Relaxed structures from a DFT study of these cases:
- the reaction La* + F* + CH3COOH(g) → La(CH3COO)* + HF(g) at a top La atom (originally bonded to 9 F) on LaF3(0001)
- the reaction La(CH3COO)* + 2 F* → La vacancy + LaF2(CH3COO)(g) at a top La atom (originally bonded to 9 F) on LaF3(0001)
- the reaction La* + 3 F* → La vacancy + LaF3(g) at a top La atom (originally bonded to 9 F) on LaF3(0001)
- the reaction La* + 3 F* + CH3COOH(g) → La vacancy + LaF2(CH3COO)(g) + HF(g) at a top La atom (originally bonded to 9 F) on LaF3(0001)
- the etch reaction LaF3(s) + CH3COOH(g) → LaF2(CH3COO)(g) + HF(g) of bulk LaF3 (P-3c1)
- a top La atom (originally bonded to 9 F) carrying 1 CH3COO (the surface has 1 F fewer) on LaF3(0001)

They can include metastable forms and reference structures, such as a clean host or a free molecule. Learned potentials proposed many of the starting structures, and made any amorphous part.

A slab (2 C, 80 F, 3 H, 27 La and 2 O atoms), relaxed in r2SCAN+rVV10 with the first 24 atoms held:
114
Lattice="12.3864 0 0 6.1932 10.727 0 0 0 30" pbc="T T F"
F 9.851 0.834 6.003
F 6.738 0.966 6.004
F 1.99 1.778 6.003
F 3.66 4.408 6.004
F 12.938 4.535 6
F 8.18 5.353 6.004
F 9.845 7.982 6
F 6.738 8.114 6.003
F 14.376 8.937 6
F 10.323 3.577 6.57
F 16.513 7.152 6.57
F 10.322 10.725 6.57
F 0 0 7.025
F 6.193 3.575 7.03
F 12.386 7.151 7.018
La 8.314 2.275 7.205
La 4.007 2.389 7.205
La 12.455 2.486 7.204
La 14.505 5.848 7.205
La 10.198 5.968 7.205
La 6.259 6.062 7.205
La 8.312 9.424 7.204
La 16.392 9.543 7.204
La 12.455 9.638 7.205
F 14.448 3.575 8.007
F 8.258 7.153 8.01
F 14.454 10.726 8.013
F 2.272 0.9 8.416
F 5.834 1.161 8.414
F 10.474 1.514 8.413
F 8.463 4.477 8.406
F 12.029 4.732 8.407
F 4.278 5.09 8.425
F 14.66 8.053 8.411
F 5.834 8.312 8.405
F 10.468 8.672 8.414
F 8.124 2.133 9.608
F 12.671 2.381 9.615
F 3.965 2.627 9.611
F 14.303 5.707 9.604
F 6.484 5.981 9.602
F 10.182 6.207 9.6
F 8.106 9.3 9.609
F 12.669 9.536 9.603
F 16.391 9.776 9.619
F 4.132 0.006 10.389
F 10.316 3.578 10.362
F 4.123 7.137 10.381
La 6.188 1.157 10.845
La 10.28 1.227 10.839
F 6.196 3.586 10.817
La 12.373 4.724 10.827
La 8.298 4.797 10.821
La 6.18 8.301 10.822
La 10.283 8.372 10.84
La 14.49 8.365 10.83
F 12.383 0.006 10.919
La 2.115 1.218 10.853
La 4.083 4.772 10.86
F 12.387 7.152 10.866
F 14.433 3.582 11.305
F 8.253 7.165 11.265
F 14.458 10.721 11.272
F 10.437 5.701 12.047
F 4.272 2.164 12.076
F 12.071 2.443 12.076
F 8.412 2.644 12.073
F 5.895 5.978 12.063
F 14.618 6.194 12.055
F 16.622 9.224 12.088
F 12.1 9.551 12.062
F 8.45 9.777 12.073
F 6.607 1.118 13.228
F 8.124 5.165 13.226
F 6.561 8.314 13.25
F 10.119 0.879 13.258
F 1.88 1.511 13.267
F 3.901 4.507 13.32
F 12.669 4.813 13.27
F 10.158 8.054 13.277
F 14.277 8.582 13.281
F 4.131 0.032 13.7
F 10.287 3.558 13.686
F 4.151 7.116 13.738
La 14.525 6.007 14.432
La 6.196 6.077 14.44
La 8.349 2.354 14.485
La 12.294 2.479 14.476
F 6.211 3.609 14.54
La 10.269 5.833 14.454
La 16.473 9.408 14.484
La 8.381 9.569 14.474
La 12.306 9.642 14.466
La 4.06 2.305 14.57
F 12.368 7.153 14.733
F 18.559 10.724 14.658
F 14.376 3.645 15.071
F 8.284 7.169 15.102
F 14.475 10.68 15.094
F 5.775 0.982 15.63
F 8.649 4.431 15.638
F 2.466 0.843 15.686
F 10.374 1.762 15.683
F 11.778 4.507 15.697
F 14.941 7.967 15.707
F 5.704 8.125 15.678
F 10.384 8.992 15.695
O 4.234 5.394 15.912
O 4.276 3.375 16.847
C 4.26 4.61 16.946
C 4.271 5.277 18.29
H 5.135 5.94 18.357
H 15.777 5.916 18.381
H 4.291 4.545 19.092

A slab (2 C, 80 F, 3 H, 27 La and 2 O atoms), relaxed in r2SCAN+rVV10 with the first 24 atoms held:
114
Lattice="12.3864 0 0 6.1932 10.727 0 0 0 30" pbc="T T F"
F 9.851 0.834 6.003
F 6.738 0.966 6.004
F 1.99 1.778 6.003
F 3.66 4.408 6.004
F 12.938 4.535 6
F 8.18 5.353 6.004
F 9.845 7.982 6
F 6.738 8.114 6.003
F 14.376 8.937 6
F 10.323 3.577 6.57
F 16.513 7.152 6.57
F 10.322 10.725 6.57
F 0 0 7.025
F 6.193 3.575 7.03
F 12.386 7.151 7.018
La 8.314 2.275 7.205
La 4.007 2.389 7.205
La 12.455 2.486 7.204
La 14.505 5.848 7.205
La 10.198 5.968 7.205
La 6.259 6.062 7.205
La 8.312 9.424 7.204
La 16.392 9.543 7.204
La 12.455 9.638 7.205
F 2.064 3.575 8.017
F 8.256 7.154 8.02
F 14.452 10.726 8.016
F 2.279 0.9 8.406
F 5.838 1.15 8.423
F 10.464 1.524 8.415
F 8.474 4.477 8.414
F 12.029 4.723 8.412
F 4.269 5.097 8.404
F 14.666 8.056 8.403
F 5.839 8.304 8.411
F 10.461 8.672 8.409
F 8.104 2.143 9.609
F 12.664 2.351 9.606
F 3.994 2.636 9.603
F 14.286 5.732 9.599
F 6.471 5.938 9.607
F 10.204 6.212 9.603
F 8.096 9.316 9.618
F 12.67 9.505 9.604
F 16.396 9.791 9.612
F 4.13 7.148 10.341
F 4.141 0.003 10.359
F 10.319 3.574 10.368
La 2.11 1.199 10.824
La 12.375 4.72 10.839
La 4.089 4.798 10.822
La 8.297 4.772 10.848
La 6.179 8.292 10.84
La 14.497 8.349 10.824
La 10.286 8.372 10.828
La 6.2 1.151 10.859
La 10.277 1.226 10.854
F 6.181 3.573 10.913
F 12.385 7.151 10.941
F 6.191 10.722 10.971
F 2.059 3.569 11.264
F 8.258 7.157 11.27
F 14.451 10.711 11.295
F 14.654 6.173 12.044
F 4.222 2.092 12.058
F 12.089 2.461 12.066
F 8.42 2.595 12.071
F 10.415 5.677 12.059
F 5.89 6.012 12.068
F 16.591 9.224 12.068
F 12.095 9.604 12.052
F 8.499 9.765 12.082
F 3.921 4.46 13.235
F 8.081 5.098 13.239
F 10.203 0.876 13.266
F 6.496 1.186 13.319
F 1.885 1.472 13.256
F 12.698 4.815 13.271
F 10.245 8.064 13.272
F 6.532 8.378 13.26
F 14.239 8.533 13.259
F 4.152 0.026 13.738
F 10.3 3.563 13.7
F 4.154 7.141 13.683
La 4.046 2.312 14.434
La 12.304 9.564 14.429
La 12.288 2.464 14.47
La 10.284 5.834 14.464
La 14.583 5.989 14.453
La 6.15 6.052 14.479
La 16.493 9.412 14.473
La 8.385 9.574 14.481
La 8.36 2.385 14.571
F 6.149 3.584 14.639
F 6.212 10.714 14.732
F 12.393 7.137 14.788
F 14.431 3.585 15.048
F 8.277 7.19 15.035
F 14.431 10.64 15.006
F 8.693 4.513 15.649
F 2.532 0.884 15.684
F 10.409 1.723 15.687
F 11.811 4.485 15.691
F 4.193 5.322 15.653
F 14.977 7.978 15.687
F 5.672 8.087 15.688
F 10.385 8.944 15.7
O 5.614 0.934 15.915
O 7.35 1.97 16.845
C 6.295 1.328 16.947
C 5.74 0.962 18.293
H 4.738 1.382 18.395
H 11.816 10.605 18.352
H 6.383 1.318 19.092

A slab (2 C, 80 F, 3 H, 27 La and 2 O atoms), relaxed in r2SCAN+rVV10 with the first 24 atoms held:
114
Lattice="12.3864 0 0 6.1932 10.727 0 0 0 30" pbc="T T F"
F 9.851 0.834 6.003
F 6.738 0.966 6.004
F 1.99 1.778 6.003
F 3.66 4.408 6.004
F 12.938 4.535 6
F 8.18 5.353 6.004
F 9.845 7.982 6
F 6.738 8.114 6.003
F 14.376 8.937 6
F 10.323 3.577 6.57
F 16.513 7.152 6.57
F 10.322 10.725 6.57
F 0 0 7.025
F 6.193 3.575 7.03
F 12.386 7.151 7.018
La 8.314 2.275 7.205
La 4.007 2.389 7.205
La 12.455 2.486 7.204
La 14.505 5.848 7.205
La 10.198 5.968 7.205
La 6.259 6.062 7.205
La 8.312 9.424 7.204
La 16.392 9.543 7.204
La 12.455 9.638 7.205
F 14.449 3.575 8.014
F 8.257 7.153 8.014
F 14.453 10.725 8.014
F 2.277 0.899 8.412
F 5.837 1.154 8.423
F 10.466 1.522 8.41
F 8.47 4.478 8.413
F 12.024 4.724 8.414
F 4.273 5.098 8.412
F 14.667 8.055 8.407
F 5.838 8.306 8.41
F 10.464 8.669 8.413
F 8.114 2.136 9.607
F 12.663 2.356 9.61
F 3.984 2.636 9.603
F 14.289 5.724 9.598
F 6.479 5.96 9.606
F 10.188 6.211 9.605
F 8.1 9.303 9.618
F 12.673 9.514 9.603
F 16.4 9.789 9.608
F 4.138 0.002 10.357
F 10.313 3.578 10.38
F 4.128 7.144 10.362
La 2.122 1.211 10.844
La 10.288 1.222 10.834
La 12.373 4.725 10.842
La 4.086 4.787 10.834
La 8.294 4.792 10.836
La 6.178 8.295 10.836
La 10.285 8.374 10.837
La 14.494 8.354 10.825
La 6.188 1.153 10.86
F 6.191 3.58 10.869
F 12.383 7.155 10.915
F 6.2 10.724 10.961
F 14.439 3.575 11.276
F 8.256 7.165 11.286
F 14.455 10.717 11.286
F 14.626 6.174 12.044
F 4.243 2.112 12.063
F 12.088 2.456 12.065
F 8.401 2.6 12.065
F 10.415 5.704 12.056
F 5.904 5.993 12.065
F 16.597 9.244 12.061
F 12.086 9.594 12.054
F 8.506 9.772 12.083
F 3.912 4.472 13.243
F 8.098 5.096 13.244
F 10.183 0.893 13.254
F 6.539 1.141 13.31
F 1.868 1.479 13.268
F 12.668 4.823 13.28
F 10.235 8.074 13.302
F 6.534 8.369 13.258
F 14.245 8.549 13.262
F 10.289 3.554 13.655
F 4.146 7.146 13.658
F 4.154 0.058 13.769
La 14.572 6 14.449
La 12.308 9.57 14.448
La 4.028 2.362 14.536
La 8.361 2.365 14.464
La 12.277 2.459 14.47
La 10.269 5.817 14.461
La 6.138 6.051 14.471
La 16.491 9.406 14.462
La 8.39 9.577 14.48
F 6.198 3.572 14.587
F 18.569 10.716 14.721
F 12.375 7.132 14.802
F 14.376 3.611 15.049
F 14.474 10.672 15.026
F 8.28 7.167 15.061
F 4.189 5.338 15.625
F 2.478 0.837 15.692
F 10.35 1.755 15.682
F 8.685 4.409 15.651
F 11.754 4.461 15.697
F 14.962 7.989 15.682
F 5.661 8.083 15.681
F 10.388 9.004 15.742
O 5.799 0.889 15.893
C 5.285 1.331 16.998
O 4.606 2.373 16.998
H 11.112 10.337 18.145
C 5.504 0.528 18.241
H 6.553 0.241 18.327
H 5.181 1.075 19.122

A slab (2 C, 80 F, 3 H, 27 La and 2 O atoms), relaxed in r2SCAN+rVV10 with the first 24 atoms held:
114
Lattice="12.3864 0 0 6.1932 10.727 0 0 0 30" pbc="T T F"
F 9.851 0.834 6.003
F 6.738 0.966 6.004
F 1.99 1.778 6.003
F 3.66 4.408 6.004
F 12.938 4.535 6
F 8.18 5.353 6.004
F 9.845 7.982 6
F 6.738 8.114 6.003
F 14.376 8.937 6
F 10.323 3.577 6.57
F 16.513 7.152 6.57
F 10.322 10.725 6.57
F 0 0 7.025
F 6.193 3.575 7.03
F 12.386 7.151 7.018
La 8.314 2.275 7.205
La 4.007 2.389 7.205
La 12.455 2.486 7.204
La 14.505 5.848 7.205
La 10.198 5.968 7.205
La 6.259 6.062 7.205
La 8.312 9.424 7.204
La 16.392 9.543 7.204
La 12.455 9.638 7.205
F 14.446 3.572 8.004
F 8.255 7.157 8.006
F 14.458 10.725 8.009
F 2.271 0.896 8.424
F 5.844 1.174 8.402
F 10.477 1.523 8.414
F 8.452 4.474 8.406
F 12.027 4.733 8.421
F 4.286 5.083 8.405
F 14.659 8.051 8.421
F 5.833 8.309 8.404
F 10.471 8.666 8.418
F 8.157 2.13 9.608
F 12.66 2.367 9.626
F 3.95 2.61 9.608
F 14.34 5.678 9.598
F 6.47 6.002 9.605
F 10.137 6.19 9.597
F 8.102 9.306 9.62
F 12.676 9.576 9.601
F 16.416 9.778 9.617
F 10.321 3.595 10.428
F 16.495 7.136 10.405
F 10.337 10.723 10.396
F 6.191 3.581 10.7
F 12.387 7.156 10.692
La 6.206 1.159 10.821
La 10.294 1.231 10.842
La 12.396 4.736 10.842
La 4.085 4.769 10.823
La 8.28 4.803 10.824
La 6.169 8.294 10.823
La 10.284 8.353 10.837
La 14.477 8.371 10.838
La 2.126 1.213 10.868
F 6.205 10.725 10.954
F 8.248 7.183 11.25
F 14.48 10.718 11.232
F 14.43 3.562 11.277
F 4.314 2.138 12.081
F 12.086 2.423 12.098
F 8.356 2.668 12.086
F 10.513 5.799 12.054
F 5.9 5.915 12.075
F 14.504 6.218 12.055
F 16.632 9.228 12.087
F 12.096 9.471 12.069
F 8.5 9.802 12.097
F 6.716 0.957 13.154
F 3.709 4.455 13.18
F 8.193 5.322 13.179
F 10.088 0.876 13.267
F 12.654 4.773 13.314
F 10.161 8.112 13.343
F 6.594 8.297 13.255
F 14.299 8.603 13.307
F 1.919 1.509 13.353
F 10.231 3.563 13.698
F 4.176 7.083 13.697
F 4.15 0.134 13.835
F 6.207 3.596 14.164
La 8.29 2.282 14.501
La 12.25 2.48 14.484
La 10.263 5.834 14.453
La 6.242 6.046 14.479
La 14.567 5.97 14.45
La 16.487 9.369 14.476
La 8.391 9.564 14.469
La 12.317 9.657 14.465
La 4.078 2.47 14.57
F 18.562 10.71 14.64
F 12.376 7.162 14.737
F 14.328 3.626 15.125
F 8.333 7.218 15.164
F 14.496 10.602 15.154
F 6.005 1.224 15.524
F 4.314 5.072 15.542
F 8.427 4.459 15.556
F 10.343 1.761 15.7
F 11.686 4.482 15.735
F 15.038 7.877 15.728
F 5.7 8.083 15.684
F 10.409 9.127 15.782
O 2.366 0.804 15.97
C 2.961 1.187 17.056
O 3.722 2.169 17.05
H 9.426 10.155 18.177
C 2.724 0.388 18.3
H 1.66 0.182 18.423
H 3.122 0.897 19.172

A molecule (2 C, 2 F, 3 H, 1 La and 2 O atoms), relaxed in r2SCAN+rVV10:
10
pbc="F F F"
La -1.005 -1.304 -1.64
F 0.086 -1.946 -3.323
F -3.021 -1.896 -1.503
O 0.218 -1.003 0.446
C 0.182 0.266 0.35
C 0.844 1.106 1.397
O -0.387 0.831 -0.639
H 0.321 2.054 1.51
H 1.861 1.324 1.063
H 0.902 0.569 2.34
